Relaxed structures: Pm-3m HfRu(110) on P-6m2 GaSe(0001)

4 cells of HfRu(110) on 5 of GaSe(0001), with [001] along [1-100]; the film is strained by +3.2% and +1.1% in the plane and −1.8% along its normal. The learned potential PET-MAD placed the film on the substrate, for up to three pairs of terminations. DFT then relaxed up to 6 Å on each side of the interface, with the rest of the substrate held and the rest of the film rigid, and the same atoms of each slab alone.

The interface (40 Ga, 24 Hf, 24 Ru and 40 Se atoms), relaxed in r2SCAN+rVV10:
128
Lattice="0 6.5122 0 -9.3995 -3.2561 0 0 0 56" pbc="T T F"
Se -7.521 0.003 6.726
Se -3.761 0.003 6.726
Se -0.001 0.003 6.726
Se -5.641 3.259 6.726
Se -1.881 3.259 6.726
Ga -5.642 -1.083 7.888
Ga -7.522 2.173 7.888
Ga -3.762 2.173 7.888
Ga -0.002 2.173 7.888
Ga -1.882 5.429 7.888
Ga -9.398 -1.086 10.328
Ga -5.639 -1.086 10.328
Ga -7.519 2.171 10.328
Ga -3.759 2.171 10.328
Ga -1.879 5.427 10.328
Se -7.52 0 11.489
Se -3.76 0 11.489
Se 0 0 11.489
Se -5.64 3.256 11.489
Se -1.88 3.256 11.489
Se -7.52 -2.171 14.756
Se -5.64 1.085 14.756
Se -1.88 1.085 14.756
Se -3.76 4.341 14.756
Se 0 4.341 14.756
Ga -7.52 0 15.914
Ga -3.76 0 15.914
Ga 0 0 15.914
Ga -5.64 3.256 15.914
Ga -1.88 3.256 15.914
Ga -7.52 0 18.346
Ga -3.76 0 18.346
Ga 0 0 18.346
Ga -5.64 3.256 18.346
Ga -1.88 3.256 18.346
Se -7.52 -2.171 19.505
Se -5.64 1.085 19.505
Se -1.88 1.085 19.505
Se -3.76 4.341 19.505
Se 0 4.341 19.505
Se -7.52 0 22.771
Se -3.76 0 22.771
Se 0 0 22.771
Se -5.64 3.256 22.771
Se -1.88 3.256 22.771
Ga -5.64 -1.085 23.929
Ga -7.52 2.171 23.929
Ga -3.76 2.171 23.929
Ga 0 2.171 23.929
Ga -1.88 5.427 23.929
Ga -5.64 -1.085 26.36
Ga -7.52 2.171 26.36
Ga -3.76 2.171 26.36
Ga 0 2.171 26.36
Ga -1.88 5.427 26.36
Se -7.52 0 27.518
Se -3.76 0 27.518
Se 0 0 27.518
Se -5.64 3.256 27.518
Se -1.88 3.256 27.518
Se -7.52 -2.171 30.784
Se -5.64 1.085 30.784
Se -1.88 1.085 30.784
Se -3.76 4.341 30.784
Se 0 4.341 30.784
Ga -7.524 -0.01 31.941
Ga -3.761 0.001 31.928
Ga -9.396 3.245 31.94
Ga -1.867 3.247 31.949
Ga -5.654 3.246 31.951
Ga -9.372 -3.188 34.383
Ga -3.736 0.033 34.352
Ga -7.484 0.069 34.383
Ga -1.814 3.438 34.417
Ga -5.652 3.452 34.417
Se -5.567 1.143 35.646
Se -1.893 1.136 35.643
Se -3.729 4.421 35.69
Se -7.595 -2.08 35.793
Se -9.266 1.178 35.786
Hf -6.09 -0.289 38.048
Hf -1.383 -0.291 38.047
Hf -6.092 2.922 38.022
Hf -1.379 2.922 38.023
Ru -3.736 4.567 38.133
Ru -8.452 -1.943 38.18
Ru -8.419 1.314 38.179
Ru -3.737 1.32 38.224
Ru -6.076 -1.956 40.277
Hf -8.439 -0.32 40.299
Hf -3.736 -0.316 40.289
Ru -6.105 1.306 40.268
Ru -1.368 1.305 40.268
Hf -8.433 2.935 40.297
Hf -3.736 2.932 40.282
Ru -1.397 4.556 40.277
Ru -8.438 -1.956 42.545
Hf -6.084 -0.331 42.541
Hf -1.387 -0.331 42.541
Ru -8.434 1.3 42.545
Ru -3.736 1.299 42.541
Hf -6.082 2.929 42.543
Hf -1.39 2.929 42.543
Ru -3.736 4.556 42.547
Ru -6.086 -1.959 44.763
Hf -8.436 -0.33 44.763
Hf -3.736 -0.33 44.763
Ru -6.086 1.298 44.763
Ru -1.386 1.298 44.763
Hf -8.436 2.926 44.763
Hf -3.736 2.926 44.763
Ru -1.386 4.554 44.763
Ru -8.435 -1.96 47.018
Ru -8.435 1.296 47.018
Ru -3.735 1.296 47.018
Ru -3.735 4.552 47.018
Hf -6.084 -0.33 47.054
Hf -1.384 -0.33 47.054
Hf -6.084 2.926 47.054
Hf -1.384 2.926 47.054
Ru -6.084 -1.96 49.086
Ru -6.084 1.296 49.086
Ru -1.384 1.296 49.086
Ru -1.384 4.552 49.086
Hf -8.435 -0.331 49.27
Hf -3.735 -0.331 49.27
Hf -8.435 2.926 49.27
Hf -3.735 2.926 49.27

The strained slab of Pm-3m HfRu(110) alone (24 Hf and 24 Ru atoms), relaxed in r2SCAN+rVV10:
48
Lattice="0 6.5122 0 -9.3995 -3.2561 0 0 0 25.6" pbc="T T F"
Hf -6.085 -0.396 7.226
Hf -1.385 -0.396 7.226
Hf -6.085 2.86 7.226
Hf -1.385 2.86 7.226
Ru -8.434 -2.024 7.37
Ru -8.434 1.232 7.37
Ru -3.735 1.232 7.37
Ru -3.735 4.488 7.37
Hf -8.435 -0.396 9.428
Hf -3.735 -0.396 9.428
Hf -8.435 2.86 9.428
Hf -3.735 2.86 9.428
Ru -6.085 -2.024 9.45
Ru -6.085 1.232 9.45
Ru -1.385 1.232 9.45
Ru -1.385 4.488 9.45
Ru -8.435 -2.024 11.701
Hf -6.085 -0.396 11.687
Hf -1.385 -0.396 11.687
Ru -8.435 1.232 11.701
Ru -3.735 1.232 11.701
Hf -6.085 2.86 11.687
Hf -1.385 2.86 11.687
Ru -3.735 4.488 11.701
Ru -6.085 -2.024 13.914
Hf -8.435 -0.395 13.914
Hf -3.735 -0.396 13.914
Ru -6.085 1.232 13.914
Ru -1.385 1.232 13.914
Hf -8.435 2.861 13.914
Hf -3.735 2.861 13.914
Ru -1.385 4.489 13.914
Ru -8.434 -2.025 16.169
Hf -6.083 -0.395 16.205
Hf -1.383 -0.395 16.205
Ru -8.434 1.231 16.169
Ru -3.734 1.231 16.169
Hf -6.083 2.861 16.205
Hf -1.383 2.861 16.205
Ru -3.734 4.487 16.169
Ru -6.083 -2.025 18.237
Ru -6.083 1.231 18.237
Ru -1.384 1.231 18.237
Ru -1.384 4.487 18.237
Hf -8.434 -0.396 18.421
Hf -3.734 -0.396 18.421
Hf -8.434 2.861 18.421
Hf -3.734 2.861 18.421

The interface (40 Ga, 24 Hf, 24 Ru and 40 Se atoms), relaxed in r2SCAN+rVV10:
128
Lattice="0 6.5122 0 -9.3995 -3.2561 0 0 0 56" pbc="T T F"
Se -7.521 -2.167 6.728
Se -5.641 1.089 6.728
Se -1.881 1.089 6.728
Se -3.761 4.345 6.728
Se -0.001 4.345 6.728
Ga -7.522 0.003 7.89
Ga -3.762 0.003 7.89
Ga -0.002 0.003 7.89
Ga -5.642 3.259 7.89
Ga -1.882 3.259 7.89
Ga -9.399 -3.256 10.331
Ga -7.519 0 10.331
Ga -3.759 0 10.331
Ga -5.639 3.256 10.331
Ga -1.879 3.256 10.331
Se -7.52 -2.171 11.491
Se -5.64 1.085 11.491
Se -1.88 1.085 11.491
Se -3.76 4.341 11.491
Se 0 4.341 11.491
Se -7.52 0 14.758
Se -3.76 0 14.758
Se 0 0 14.758
Se -5.64 3.256 14.758
Se -1.88 3.256 14.758
Ga -5.64 -1.085 15.915
Ga -7.52 2.171 15.915
Ga -3.76 2.171 15.915
Ga 0 2.171 15.915
Ga -1.88 5.427 15.915
Ga -5.64 -1.085 18.347
Ga -7.52 2.171 18.347
Ga -3.76 2.171 18.347
Ga 0 2.171 18.347
Ga -1.88 5.427 18.347
Se -7.52 0 19.504
Se -3.76 0 19.504
Se 0 0 19.504
Se -5.64 3.256 19.504
Se -1.88 3.256 19.504
Se -7.52 -2.171 22.771
Se -5.64 1.085 22.771
Se -1.88 1.085 22.771
Se -3.76 4.341 22.771
Se 0 4.341 22.771
Ga -7.52 0 23.929
Ga -3.76 0 23.929
Ga 0 0 23.929
Ga -5.64 3.256 23.929
Ga -1.88 3.256 23.929
Ga -7.52 0 26.361
Ga -3.76 0 26.361
Ga 0 0 26.361
Ga -5.64 3.256 26.361
Ga -1.88 3.256 26.361
Se -7.52 -2.171 27.519
Se -5.64 1.085 27.519
Se -1.88 1.085 27.519
Se -3.76 4.341 27.519
Se 0 4.341 27.519
Se -7.52 0 30.786
Se -3.76 0 30.786
Se 0 0 30.786
Se -5.64 3.256 30.786
Se -1.88 3.256 30.786
Ga -9.386 -1.095 31.95
Ga -5.644 -1.096 31.943
Ga -7.517 2.159 31.942
Ga -1.881 5.428 31.93
Ga -3.774 2.16 31.951
Ga -5.601 -1.007 34.385
Ga -9.333 -0.891 34.417
Ga -7.491 2.247 34.384
Ga -3.771 2.379 34.417
Ga -1.855 5.469 34.353
Se -3.685 0.069 35.648
Se -0.011 0.061 35.641
Se -1.848 3.346 35.692
Se -7.384 0.103 35.787
Se -5.715 3.357 35.795
Hf -8.899 -1.405 38.023
Hf -4.213 -1.36 38.049
Hf -8.904 1.895 38.047
Hf -4.214 1.852 38.023
Ru -1.857 3.497 38.135
Ru -6.541 0.243 38.18
Ru -1.858 0.25 38.224
Ru -6.573 3.499 38.181
Ru -8.889 -3.021 40.268
Hf -6.561 -1.39 40.3
Ru -8.917 0.23 40.278
Ru -4.226 0.236 40.268
Hf -6.554 1.865 40.297
Hf -1.858 1.862 40.282
Ru -4.198 3.486 40.278
Hf -1.857 5.126 40.289
Hf -8.911 -1.397 42.543
Hf -4.206 -1.401 42.542
Ru -6.555 0.231 42.546
Ru -1.858 0.229 42.541
Hf -8.908 1.856 42.541
Hf -4.204 1.859 42.543
Ru -6.559 3.486 42.546
Ru -1.858 3.487 42.547
Ru -8.907 -3.028 44.763
Hf -6.557 -1.4 44.763
Ru -8.907 0.228 44.763
Ru -4.207 0.228 44.763
Hf -6.557 1.856 44.763
Hf -1.857 1.856 44.763
Ru -4.207 3.484 44.763
Hf -1.857 5.112 44.763
Ru -6.556 0.227 47.019
Ru -1.856 0.227 47.019
Ru -6.556 3.483 47.019
Ru -1.856 3.483 47.019
Hf -8.905 -1.4 47.054
Hf -4.205 -1.4 47.054
Hf -8.905 1.857 47.054
Hf -4.205 1.857 47.054
Ru -8.905 -3.029 49.087
Ru -8.905 0.227 49.087
Ru -4.206 0.227 49.087
Ru -4.206 3.483 49.087
Hf -6.556 -1.4 49.27
Hf -6.556 1.856 49.27
Hf -1.857 1.856 49.27
Hf -1.857 5.112 49.27
